Relaxed structures from a DFT study of these cases:
- a 2-atom In cluster on bare ZrN(100)
- a single In adatom on bare ZrN(100)
- a 3-atom In cluster on bare ZrN(100)
- a 4-atom In cluster on bare ZrN(100)
- a 5-atom In cluster on bare ZrN(100)
- a 6-atom In cluster on bare ZrN(100)

They can include metastable forms and reference structures, such as a clean host or a free molecule. Learned potentials proposed many of the starting structures, and made any amorphous part.

A slab (In3N52Zr52), relaxed in PBEsol with the first 52 atoms held:
107
Lattice="11.6696 0 0 0 11.6696 0 0 0 25.4" pbc="T T F"
N 0 0 2
Zr 2.244 0.449 2
N 4.488 0.898 2
Zr 6.732 1.346 2
N 8.977 1.795 2
Zr 11.221 2.244 2
N 1.795 2.693 2
Zr 4.04 3.142 2
N 6.284 3.591 2
Zr 8.528 4.04 2
N 10.772 4.488 2
Zr 1.346 4.937 2
N 3.591 5.386 2
Zr 5.835 5.835 2
N 8.079 6.284 2
Zr 10.323 6.732 2
N 0.898 7.181 2
Zr 3.142 7.63 2
N 5.386 8.079 2
Zr 7.63 8.528 2
N 9.874 8.977 2
Zr 0.449 9.425 2
N 2.693 9.874 2
Zr 4.937 10.323 2
N 7.181 10.772 2
Zr 9.425 11.221 2
Zr 0 0 4.289
N 2.244 0.449 4.289
Zr 4.488 0.898 4.289
N 6.732 1.346 4.289
Zr 8.977 1.795 4.289
N 11.221 2.244 4.289
Zr 1.795 2.693 4.289
N 4.04 3.142 4.289
Zr 6.284 3.591 4.289
N 8.528 4.04 4.289
Zr 10.772 4.488 4.289
N 1.346 4.937 4.289
Zr 3.591 5.386 4.289
N 5.835 5.835 4.289
Zr 8.079 6.284 4.289
N 10.323 6.732 4.289
Zr 0.898 7.181 4.289
N 3.142 7.63 4.289
Zr 5.386 8.079 4.289
N 7.63 8.528 4.289
Zr 9.874 8.977 4.289
N 0.449 9.425 4.289
Zr 2.693 9.874 4.289
N 4.937 10.323 4.289
Zr 7.181 10.772 4.289
N 9.425 11.221 4.289
Zr 4.032 3.146 6.549
Zr 3.144 7.628 6.546
Zr 9.429 11.213 6.548
Zr 2.237 0.451 6.551
N 4.481 0.902 6.581
Zr 6.728 1.347 6.55
N 8.976 1.793 6.581
Zr 11.221 2.242 6.551
N 1.791 2.697 6.618
N 6.284 3.591 6.582
Zr 8.532 4.048 6.552
N 10.774 4.49 6.617
Zr 1.344 4.942 6.579
N 3.591 5.386 6.614
Zr 5.84 5.835 6.555
N 8.087 6.286 6.62
Zr 10.326 6.734 6.564
N 0.901 7.181 6.592
N 5.387 8.079 6.583
Zr 7.638 8.523 6.554
N 9.879 8.975 6.617
Zr 0.451 9.419 6.577
N 2.689 9.873 6.615
Zr 4.929 10.324 6.55
N 7.181 10.77 6.577
N 11.668 11.665 6.617
Zr 4.489 0.901 8.731
Zr 8.961 1.783 8.728
Zr 6.287 3.585 8.732
N 10.348 6.736 8.742
Zr 5.391 8.084 8.734
Zr 7.166 10.778 8.727
Zr 11.656 0.016 8.799
Zr 1.794 2.676 8.8
N 4.053 3.131 8.841
Zr 10.742 4.445 8.816
N 1.343 4.941 8.758
Zr 3.628 5.391 8.795
Zr 8.056 6.278 8.802
Zr 0.962 7.193 8.804
N 3.184 7.641 8.814
Zr 9.832 9.002 8.817
N 0.445 9.42 8.758
Zr 2.721 9.885 8.795
N 9.39 11.227 8.842
N 2.249 0.467 8.852
N 6.723 1.347 8.879
N 11.198 2.219 8.852
N 8.517 4.021 8.852
N 5.842 5.834 8.897
N 7.618 8.54 8.853
N 4.934 10.328 8.886
In 1.35 4.944 11.115
In 10.426 6.75 11.111
In 0.449 9.421 11.117

A slab (In4N52Zr52), relaxed in r2SCAN+rVV10 with the first 52 atoms held:
108
Lattice="11.6696 0 0 0 11.6696 0 0 0 25.4" pbc="T T F"
N 0 0 2
Zr 2.244 0.449 2
N 4.488 0.898 2
Zr 6.732 1.346 2
N 8.977 1.795 2
Zr 11.221 2.244 2
N 1.795 2.693 2
Zr 4.04 3.142 2
N 6.284 3.591 2
Zr 8.528 4.04 2
N 10.772 4.488 2
Zr 1.346 4.937 2
N 3.591 5.386 2
Zr 5.835 5.835 2
N 8.079 6.284 2
Zr 10.323 6.732 2
N 0.898 7.181 2
Zr 3.142 7.63 2
N 5.386 8.079 2
Zr 7.63 8.528 2
N 9.874 8.977 2
Zr 0.449 9.425 2
N 2.693 9.874 2
Zr 4.937 10.323 2
N 7.181 10.772 2
Zr 9.425 11.221 2
Zr 0 0 4.289
N 2.244 0.449 4.289
Zr 4.488 0.898 4.289
N 6.732 1.346 4.289
Zr 8.977 1.795 4.289
N 11.221 2.244 4.289
Zr 1.795 2.693 4.289
N 4.04 3.142 4.289
Zr 6.284 3.591 4.289
N 8.528 4.04 4.289
Zr 10.772 4.488 4.289
N 1.346 4.937 4.289
Zr 3.591 5.386 4.289
N 5.835 5.835 4.289
Zr 8.079 6.284 4.289
N 10.323 6.732 4.289
Zr 0.898 7.181 4.289
N 3.142 7.63 4.289
Zr 5.386 8.079 4.289
N 7.63 8.528 4.289
Zr 9.874 8.977 4.289
N 0.449 9.425 4.289
Zr 2.693 9.874 4.289
N 4.937 10.323 4.289
Zr 7.181 10.772 4.289
N 9.425 11.221 4.289
N 11.667 0.004 6.61
Zr 2.244 0.449 6.569
N 4.49 0.894 6.61
Zr 6.737 1.342 6.576
Zr 11.215 2.252 6.57
N 1.799 2.695 6.61
Zr 4.047 3.147 6.57
Zr 8.527 4.035 6.573
Zr 1.351 4.942 6.576
Zr 5.831 5.836 6.573
N 8.079 6.284 6.622
Zr 10.327 6.731 6.573
Zr 3.138 7.626 6.576
Zr 7.631 8.532 6.573
Zr 0.441 9.42 6.57
N 2.689 9.872 6.61
Zr 4.942 10.315 6.57
Zr 9.421 11.225 6.576
N 8.975 1.801 6.653
N 6.287 3.592 6.657
N 10.77 4.491 6.657
N 3.596 5.387 6.653
N 0.892 7.18 6.653
N 5.388 8.076 6.657
N 9.871 8.975 6.657
N 7.183 10.767 6.653
Zr 0.006 0.011 8.775
Zr 4.482 0.886 8.775
Zr 1.807 2.686 8.775
N 8.529 4.05 8.77
N 5.845 5.833 8.77
N 10.313 6.734 8.77
N 7.629 8.518 8.77
Zr 2.682 9.881 8.775
N 2.244 0.449 8.919
N 6.719 1.326 8.896
Zr 8.983 1.776 8.859
N 11.245 2.24 8.882
N 4.035 3.118 8.882
Zr 6.261 3.549 8.868
Zr 10.814 4.466 8.868
N 1.367 4.924 8.896
Zr 3.571 5.379 8.859
Zr 8.079 6.284 8.865
Zr 0.917 7.188 8.859
N 3.121 7.644 8.896
Zr 5.344 8.102 8.868
Zr 9.897 9.018 8.868
N 0.453 9.45 8.882
N 4.913 10.327 8.882
Zr 7.175 10.792 8.859
N 9.439 11.241 8.896
In 8.531 4.044 11.177
In 5.839 5.832 11.177
In 10.319 6.736 11.177
In 7.627 8.523 11.177

A slab (In4N52Zr52), relaxed in RPBE with the first 52 atoms held:
108
Lattice="11.6696 0 0 0 11.6696 0 0 0 25.4" pbc="T T F"
N 0 0 2
Zr 2.244 0.449 2
N 4.488 0.898 2
Zr 6.732 1.346 2
N 8.977 1.795 2
Zr 11.221 2.244 2
N 1.795 2.693 2
Zr 4.04 3.142 2
N 6.284 3.591 2
Zr 8.528 4.04 2
N 10.772 4.488 2
Zr 1.346 4.937 2
N 3.591 5.386 2
Zr 5.835 5.835 2
N 8.079 6.284 2
Zr 10.323 6.732 2
N 0.898 7.181 2
Zr 3.142 7.63 2
N 5.386 8.079 2
Zr 7.63 8.528 2
N 9.874 8.977 2
Zr 0.449 9.425 2
N 2.693 9.874 2
Zr 4.937 10.323 2
N 7.181 10.772 2
Zr 9.425 11.221 2
Zr 0 0 4.289
N 2.244 0.449 4.289
Zr 4.488 0.898 4.289
N 6.732 1.346 4.289
Zr 8.977 1.795 4.289
N 11.221 2.244 4.289
Zr 1.795 2.693 4.289
N 4.04 3.142 4.289
Zr 6.284 3.591 4.289
N 8.528 4.04 4.289
Zr 10.772 4.488 4.289
N 1.346 4.937 4.289
Zr 3.591 5.386 4.289
N 5.835 5.835 4.289
Zr 8.079 6.284 4.289
N 10.323 6.732 4.289
Zr 0.898 7.181 4.289
N 3.142 7.63 4.289
Zr 5.386 8.079 4.289
N 7.63 8.528 4.289
Zr 9.874 8.977 4.289
N 0.449 9.425 4.289
Zr 2.693 9.874 4.289
N 4.937 10.323 4.289
Zr 7.181 10.772 4.289
N 9.425 11.221 4.289
N -0.001 0.003 6.635
Zr 2.244 0.449 6.605
N 4.489 0.894 6.635
Zr 6.736 1.343 6.616
Zr 11.217 2.251 6.61
N 1.799 2.694 6.635
Zr 4.047 3.146 6.61
Zr 8.526 4.037 6.62
Zr 1.35 4.941 6.617
Zr 5.833 5.837 6.62
Zr 10.325 6.731 6.62
Zr 3.139 7.627 6.617
Zr 7.632 8.53 6.62
Zr 0.442 9.421 6.61
N 2.689 9.873 6.635
Zr 4.941 10.316 6.61
Zr 9.422 11.224 6.617
N 8.976 1.802 6.675
N 6.286 3.594 6.683
N 10.768 4.491 6.683
N 3.597 5.387 6.675
N 8.079 6.284 6.661
N 0.891 7.18 6.675
N 5.389 8.076 6.683
N 9.871 8.973 6.683
N 7.182 10.765 6.675
Zr 0.007 0.01 8.827
Zr 4.481 0.887 8.827
Zr 1.806 2.686 8.827
Zr 2.683 9.881 8.827
Zr 8.984 1.772 8.903
Zr 6.26 3.55 8.919
N 8.529 4.046 8.861
Zr 10.813 4.465 8.919
Zr 3.567 5.379 8.903
N 5.841 5.834 8.861
Zr 8.079 6.284 8.932
N 10.316 6.733 8.861
Zr 0.921 7.189 8.903
Zr 5.345 8.103 8.919
N 7.629 8.521 8.861
Zr 9.898 9.018 8.919
Zr 7.174 10.795 8.903
N 2.244 0.449 8.993
N 6.72 1.328 8.982
N 11.243 2.239 8.966
N 4.035 3.119 8.966
N 1.365 4.924 8.982
N 3.123 7.643 8.982
N 0.454 9.448 8.966
N 4.915 10.328 8.966
N 9.438 11.239 8.982
In 8.54 4.001 11.364
In 5.796 5.822 11.364
In 10.362 6.745 11.364
In 7.617 8.566 11.364

A slab (In4N52Zr52), relaxed in PBEsol with the first 52 atoms held:
108
Lattice="11.6696 0 0 0 11.6696 0 0 0 25.4" pbc="T T F"
N 0 0 2
Zr 2.244 0.449 2
N 4.488 0.898 2
Zr 6.732 1.346 2
N 8.977 1.795 2
Zr 11.221 2.244 2
N 1.795 2.693 2
Zr 4.04 3.142 2
N 6.284 3.591 2
Zr 8.528 4.04 2
N 10.772 4.488 2
Zr 1.346 4.937 2
N 3.591 5.386 2
Zr 5.835 5.835 2
N 8.079 6.284 2
Zr 10.323 6.732 2
N 0.898 7.181 2
Zr 3.142 7.63 2
N 5.386 8.079 2
Zr 7.63 8.528 2
N 9.874 8.977 2
Zr 0.449 9.425 2
N 2.693 9.874 2
Zr 4.937 10.323 2
N 7.181 10.772 2
Zr 9.425 11.221 2
Zr 0 0 4.289
N 2.244 0.449 4.289
Zr 4.488 0.898 4.289
N 6.732 1.346 4.289
Zr 8.977 1.795 4.289
N 11.221 2.244 4.289
Zr 1.795 2.693 4.289
N 4.04 3.142 4.289
Zr 6.284 3.591 4.289
N 8.528 4.04 4.289
Zr 10.772 4.488 4.289
N 1.346 4.937 4.289
Zr 3.591 5.386 4.289
N 5.835 5.835 4.289
Zr 8.079 6.284 4.289
N 10.323 6.732 4.289
Zr 0.898 7.181 4.289
N 3.142 7.63 4.289
Zr 5.386 8.079 4.289
N 7.63 8.528 4.289
Zr 9.874 8.977 4.289
N 0.449 9.425 4.289
Zr 2.693 9.874 4.289
N 4.937 10.323 4.289
Zr 7.181 10.772 4.289
N 9.425 11.221 4.289
Zr 2.244 0.449 6.544
Zr 11.215 2.251 6.549
Zr 4.046 3.147 6.549
Zr 0.442 9.42 6.549
Zr 4.943 10.316 6.549
N 11.668 0.003 6.581
N 4.49 0.895 6.581
Zr 6.737 1.343 6.555
N 8.975 1.799 6.616
N 1.798 2.694 6.581
N 6.285 3.592 6.618
Zr 8.526 4.036 6.558
N 10.77 4.49 6.618
Zr 1.35 4.941 6.556
N 3.595 5.387 6.616
Zr 5.831 5.837 6.558
N 8.079 6.284 6.581
Zr 10.327 6.731 6.558
N 0.894 7.18 6.616
Zr 3.139 7.626 6.556
N 5.388 8.077 6.618
Zr 7.632 8.532 6.558
N 9.873 8.975 6.618
N 2.69 9.873 6.581
N 7.183 10.768 6.616
Zr 9.421 11.224 6.556
Zr 0.006 0.011 8.728
Zr 4.482 0.887 8.728
Zr 1.806 2.687 8.728
Zr 2.682 9.881 8.728
Zr 8.983 1.775 8.8
Zr 6.26 3.549 8.808
N 8.529 4.049 8.751
Zr 10.814 4.465 8.809
Zr 3.57 5.38 8.8
N 5.844 5.834 8.751
Zr 8.079 6.284 8.794
N 10.314 6.733 8.751
Zr 0.918 7.188 8.8
Zr 5.344 8.103 8.808
N 7.629 8.519 8.751
Zr 9.898 9.018 8.808
Zr 7.175 10.793 8.8
N 2.244 0.449 8.871
N 6.719 1.326 8.866
N 11.246 2.238 8.851
N 4.033 3.117 8.851
N 1.367 4.923 8.866
N 3.121 7.644 8.866
N 0.455 9.45 8.851
N 4.912 10.329 8.851
N 9.439 11.242 8.866
In 8.528 4.056 11.129
In 5.851 5.834 11.129
In 10.307 6.733 11.129
In 7.63 8.511 11.129

A slab (In5N52Zr52), relaxed in r2SCAN+rVV10 with the first 52 atoms held:
109
Lattice="11.6696 0 0 0 11.6696 0 0 0 25.4" pbc="T T F"
N 0 0 2
Zr 2.244 0.449 2
N 4.488 0.898 2
Zr 6.732 1.346 2
N 8.977 1.795 2
Zr 11.221 2.244 2
N 1.795 2.693 2
Zr 4.04 3.142 2
N 6.284 3.591 2
Zr 8.528 4.04 2
N 10.772 4.488 2
Zr 1.346 4.937 2
N 3.591 5.386 2
Zr 5.835 5.835 2
N 8.079 6.284 2
Zr 10.323 6.732 2
N 0.898 7.181 2
Zr 3.142 7.63 2
N 5.386 8.079 2
Zr 7.63 8.528 2
N 9.874 8.977 2
Zr 0.449 9.425 2
N 2.693 9.874 2
Zr 4.937 10.323 2
N 7.181 10.772 2
Zr 9.425 11.221 2
Zr 0 0 4.289
N 2.244 0.449 4.289
Zr 4.488 0.898 4.289
N 6.732 1.346 4.289
Zr 8.977 1.795 4.289
N 11.221 2.244 4.289
Zr 1.795 2.693 4.289
N 4.04 3.142 4.289
Zr 6.284 3.591 4.289
N 8.528 4.04 4.289
Zr 10.772 4.488 4.289
N 1.346 4.937 4.289
Zr 3.591 5.386 4.289
N 5.835 5.835 4.289
Zr 8.079 6.284 4.289
N 10.323 6.732 4.289
Zr 0.898 7.181 4.289
N 3.142 7.63 4.289
Zr 5.386 8.079 4.289
N 7.63 8.528 4.289
Zr 9.874 8.977 4.289
N 0.449 9.425 4.289
Zr 2.693 9.874 4.289
N 4.937 10.323 4.289
Zr 7.181 10.772 4.289
N 9.425 11.221 4.289
Zr 2.255 0.45 6.568
Zr 6.736 1.342 6.606
Zr 11.215 2.249 6.572
N 1.8 2.695 6.615
Zr 4.043 3.147 6.56
Zr 8.525 4.029 6.569
Zr 1.344 4.941 6.575
Zr 5.83 5.834 6.571
N 8.077 6.284 6.633
Zr 10.324 6.725 6.579
Zr 3.138 7.63 6.571
Zr 7.629 8.541 6.575
Zr 0.446 9.418 6.568
N 2.696 9.875 6.616
Zr 4.949 10.329 6.57
Zr 9.42 11.219 6.57
N 0.002 11.668 6.612
N 4.495 0.902 6.655
N 8.974 1.792 6.656
N 6.281 3.587 6.653
N 10.765 4.487 6.661
N 3.591 5.388 6.655
N 0.892 7.178 6.651
N 5.387 8.084 6.659
N 9.874 8.974 6.655
N 7.185 10.773 6.662
Zr 0.02 0.003 8.774
N 6.737 1.354 8.792
Zr 1.799 2.691 8.778
N 4.01 3.146 8.834
N 8.519 4.034 8.774
N 5.831 5.845 8.774
N 10.313 6.724 8.784
N 7.635 8.507 8.775
Zr 2.683 9.88 8.778
N 2.255 0.45 8.929
Zr 4.472 0.895 8.862
Zr 9.012 1.765 8.886
N 11.247 2.228 8.893
Zr 6.228 3.584 8.894
Zr 10.807 4.459 8.876
N 1.359 4.925 8.9
Zr 3.562 5.389 8.855
Zr 8.072 6.28 8.869
Zr 0.913 7.186 8.854
N 3.119 7.652 8.893
Zr 5.352 8.104 8.87
Zr 9.9 9.01 8.863
N 0.457 9.445 8.888
N 4.916 10.323 8.856
Zr 7.198 10.772 8.925
N 9.468 11.219 8.853
In 6.705 1.316 11.186
In 8.473 4.017 11.182
In 5.812 5.864 11.2
In 10.323 6.739 11.206
In 7.632 8.538 11.19

A slab (In5N52Zr52), relaxed in r2SCAN+rVV10 with the first 52 atoms held:
109
Lattice="11.6696 0 0 0 11.6696 0 0 0 25.4" pbc="T T F"
N 0 0 2
Zr 2.244 0.449 2
N 4.488 0.898 2
Zr 6.732 1.346 2
N 8.977 1.795 2
Zr 11.221 2.244 2
N 1.795 2.693 2
Zr 4.04 3.142 2
N 6.284 3.591 2
Zr 8.528 4.04 2
N 10.772 4.488 2
Zr 1.346 4.937 2
N 3.591 5.386 2
Zr 5.835 5.835 2
N 8.079 6.284 2
Zr 10.323 6.732 2
N 0.898 7.181 2
Zr 3.142 7.63 2
N 5.386 8.079 2
Zr 7.63 8.528 2
N 9.874 8.977 2
Zr 0.449 9.425 2
N 2.693 9.874 2
Zr 4.937 10.323 2
N 7.181 10.772 2
Zr 9.425 11.221 2
Zr 0 0 4.289
N 2.244 0.449 4.289
Zr 4.488 0.898 4.289
N 6.732 1.346 4.289
Zr 8.977 1.795 4.289
N 11.221 2.244 4.289
Zr 1.795 2.693 4.289
N 4.04 3.142 4.289
Zr 6.284 3.591 4.289
N 8.528 4.04 4.289
Zr 10.772 4.488 4.289
N 1.346 4.937 4.289
Zr 3.591 5.386 4.289
N 5.835 5.835 4.289
Zr 8.079 6.284 4.289
N 10.323 6.732 4.289
Zr 0.898 7.181 4.289
N 3.142 7.63 4.289
Zr 5.386 8.079 4.289
N 7.63 8.528 4.289
Zr 9.874 8.977 4.289
N 0.449 9.425 4.289
Zr 2.693 9.874 4.289
N 4.937 10.323 4.289
Zr 7.181 10.772 4.289
N 9.425 11.221 4.289
Zr 2.253 0.444 6.579
Zr 6.723 1.356 6.569
N 8.979 1.798 6.612
Zr 11.23 2.254 6.569
Zr 4.038 3.14 6.579
Zr 8.533 4.048 6.578
Zr 1.345 4.939 6.579
N 3.591 5.386 6.646
Zr 5.836 5.833 6.579
Zr 10.318 6.724 6.579
Zr 3.144 7.632 6.579
Zr 7.621 8.518 6.569
N 9.872 8.974 6.612
Zr 0.459 9.416 6.569
Zr 4.928 10.328 6.579
N 7.179 10.774 6.612
Zr 9.425 11.221 6.564
N 0.003 11.668 6.612
N 4.487 0.905 6.655
N 1.799 2.693 6.651
N 6.283 3.595 6.651
N 10.78 4.49 6.655
N 8.071 6.282 6.655
N 0.898 7.177 6.651
N 5.382 8.078 6.651
N 2.694 9.866 6.655
Zr 8.993 1.79 8.775
N 4.037 3.178 8.782
N 1.382 4.94 8.782
N 5.799 5.832 8.782
N 3.145 7.594 8.782
Zr 9.858 8.982 8.775
Zr 7.187 10.788 8.775
Zr 11.664 11.653 8.775
N 2.226 0.425 8.895
Zr 4.495 0.875 8.88
N 6.762 1.344 8.878
N 11.218 2.215 8.878
Zr 1.765 2.639 8.858
Zr 6.337 3.561 8.858
N 8.552 4.021 8.895
Zr 10.75 4.481 8.88
Zr 3.591 5.386 8.932
Zr 8.101 6.29 8.88
N 10.299 6.75 8.895
Zr 0.844 7.211 8.858
Zr 5.416 8.133 8.858
N 7.633 8.557 8.878
N 0.42 9.428 8.878
Zr 2.686 9.896 8.88
N 4.955 10.347 8.895
N 9.425 11.221 8.914
In 4.079 2.951 11.216
In 1.156 4.899 11.216
In 6.024 5.873 11.216
In 3.103 7.82 11.216
In 3.59 5.386 12.847

A slab (In5N52Zr52), relaxed in RPBE with the first 52 atoms held:
109
Lattice="11.6696 0 0 0 11.6696 0 0 0 25.4" pbc="T T F"
N 0 0 2
Zr 2.244 0.449 2
N 4.488 0.898 2
Zr 6.732 1.346 2
N 8.977 1.795 2
Zr 11.221 2.244 2
N 1.795 2.693 2
Zr 4.04 3.142 2
N 6.284 3.591 2
Zr 8.528 4.04 2
N 10.772 4.488 2
Zr 1.346 4.937 2
N 3.591 5.386 2
Zr 5.835 5.835 2
N 8.079 6.284 2
Zr 10.323 6.732 2
N 0.898 7.181 2
Zr 3.142 7.63 2
N 5.386 8.079 2
Zr 7.63 8.528 2
N 9.874 8.977 2
Zr 0.449 9.425 2
N 2.693 9.874 2
Zr 4.937 10.323 2
N 7.181 10.772 2
Zr 9.425 11.221 2
Zr 0 0 4.289
N 2.244 0.449 4.289
Zr 4.488 0.898 4.289
N 6.732 1.346 4.289
Zr 8.977 1.795 4.289
N 11.221 2.244 4.289
Zr 1.795 2.693 4.289
N 4.04 3.142 4.289
Zr 6.284 3.591 4.289
N 8.528 4.04 4.289
Zr 10.772 4.488 4.289
N 1.346 4.937 4.289
Zr 3.591 5.386 4.289
N 5.835 5.835 4.289
Zr 8.079 6.284 4.289
N 10.323 6.732 4.289
Zr 0.898 7.181 4.289
N 3.142 7.63 4.289
Zr 5.386 8.079 4.289
N 7.63 8.528 4.289
Zr 9.874 8.977 4.289
N 0.449 9.425 4.289
Zr 2.693 9.874 4.289
N 4.937 10.323 4.289
Zr 7.181 10.772 4.289
N 9.425 11.221 4.289
N 0.002 -0.001 6.634
Zr 2.253 0.449 6.604
Zr 11.216 2.249 6.613
N 1.8 2.694 6.637
Zr 4.043 3.147 6.602
Zr 8.526 4.032 6.613
Zr 1.345 4.94 6.615
Zr 5.833 5.833 6.62
Zr 10.322 6.726 6.625
Zr 3.138 7.63 6.611
Zr 7.63 8.538 6.621
Zr 0.445 9.42 6.607
N 2.694 9.875 6.638
Zr 4.946 10.326 6.61
Zr 9.421 11.221 6.611
N 4.495 0.9 6.676
Zr 6.734 1.343 6.652
N 8.972 1.795 6.682
N 6.283 3.588 6.684
N 10.764 4.489 6.684
N 3.594 5.388 6.674
N 8.078 6.284 6.672
N 0.891 7.179 6.671
N 5.389 8.081 6.683
N 9.872 8.974 6.68
N 7.184 10.772 6.679
Zr 0.019 0.004 8.825
Zr 1.798 2.69 8.828
Zr 2.682 9.879 8.829
Zr 4.466 0.891 8.902
N 6.735 1.351 8.893
Zr 9.012 1.767 8.931
N 4.013 3.144 8.924
Zr 6.234 3.583 8.947
N 8.522 4.035 8.861
Zr 10.809 4.462 8.922
Zr 3.56 5.387 8.896
N 5.831 5.843 8.87
Zr 8.074 6.284 8.937
N 10.318 6.726 8.878
Zr 0.917 7.187 8.896
Zr 5.351 8.103 8.917
N 7.634 8.514 8.867
Zr 9.901 9.011 8.911
N 4.915 10.322 8.94
N 9.462 11.222 8.943
N 2.251 0.449 9.005
N 11.245 2.231 8.977
N 1.359 4.926 8.986
N 3.121 7.65 8.978
N 0.457 9.443 8.971
Zr 7.193 10.772 8.954
In 6.676 1.264 11.385
In 8.512 3.991 11.371
In 5.773 5.859 11.399
In 10.364 6.76 11.405
In 7.615 8.609 11.381

A slab (In5N52Zr52), relaxed in PBEsol with the first 52 atoms held:
109
Lattice="11.6696 0 0 0 11.6696 0 0 0 25.4" pbc="T T F"
N 0 0 2
Zr 2.244 0.449 2
N 4.488 0.898 2
Zr 6.732 1.346 2
N 8.977 1.795 2
Zr 11.221 2.244 2
N 1.795 2.693 2
Zr 4.04 3.142 2
N 6.284 3.591 2
Zr 8.528 4.04 2
N 10.772 4.488 2
Zr 1.346 4.937 2
N 3.591 5.386 2
Zr 5.835 5.835 2
N 8.079 6.284 2
Zr 10.323 6.732 2
N 0.898 7.181 2
Zr 3.142 7.63 2
N 5.386 8.079 2
Zr 7.63 8.528 2
N 9.874 8.977 2
Zr 0.449 9.425 2
N 2.693 9.874 2
Zr 4.937 10.323 2
N 7.181 10.772 2
Zr 9.425 11.221 2
Zr 0 0 4.289
N 2.244 0.449 4.289
Zr 4.488 0.898 4.289
N 6.732 1.346 4.289
Zr 8.977 1.795 4.289
N 11.221 2.244 4.289
Zr 1.795 2.693 4.289
N 4.04 3.142 4.289
Zr 6.284 3.591 4.289
N 8.528 4.04 4.289
Zr 10.772 4.488 4.289
N 1.346 4.937 4.289
Zr 3.591 5.386 4.289
N 5.835 5.835 4.289
Zr 8.079 6.284 4.289
N 10.323 6.732 4.289
Zr 0.898 7.181 4.289
N 3.142 7.63 4.289
Zr 5.386 8.079 4.289
N 7.63 8.528 4.289
Zr 9.874 8.977 4.289
N 0.449 9.425 4.289
Zr 2.693 9.874 4.289
N 4.937 10.323 4.289
Zr 7.181 10.772 4.289
N 9.425 11.221 4.289
Zr 2.254 0.449 6.543
Zr 4.044 3.147 6.545
Zr 0.445 9.418 6.547
N 0.002 -0.001 6.581
N 4.494 0.901 6.615
Zr 6.735 1.343 6.588
N 8.973 1.793 6.615
Zr 11.216 2.249 6.551
N 1.8 2.694 6.583
N 6.282 3.588 6.612
Zr 8.526 4.03 6.553
N 10.767 4.488 6.619
Zr 1.344 4.941 6.555
N 3.59 5.388 6.615
Zr 5.83 5.834 6.557
N 8.077 6.284 6.592
Zr 10.324 6.726 6.563
N 0.893 7.178 6.612
Zr 3.138 7.63 6.552
N 5.388 8.083 6.617
Zr 7.63 8.54 6.56
N 9.874 8.974 6.615
N 2.695 9.875 6.584
Zr 4.948 10.327 6.552
N 7.184 10.773 6.62
Zr 9.42 11.22 6.553
Zr 0.018 0.003 8.727
Zr 1.8 2.691 8.73
Zr 2.684 9.879 8.731
Zr 4.469 0.892 8.797
N 6.739 1.353 8.779
Zr 9.016 1.766 8.816
N 4.01 3.143 8.821
Zr 6.229 3.584 8.825
N 8.521 4.034 8.752
Zr 10.809 4.459 8.812
Zr 3.562 5.388 8.794
N 5.832 5.845 8.757
Zr 8.073 6.282 8.8
N 10.314 6.725 8.765
Zr 0.914 7.186 8.794
Zr 5.349 8.104 8.806
N 7.634 8.51 8.757
Zr 9.902 9.012 8.802
N 4.913 10.323 8.834
Zr 7.194 10.772 8.849
N 9.467 11.222 8.835
N 2.252 0.449 8.879
N 11.25 2.229 8.86
N 1.359 4.926 8.868
N 3.117 7.65 8.862
N 0.459 9.444 8.854
In 6.717 1.311 11.148
In 8.472 4.02 11.131
In 7.628 8.545 11.142
In 5.829 5.865 11.154
In 10.299 6.734 11.16
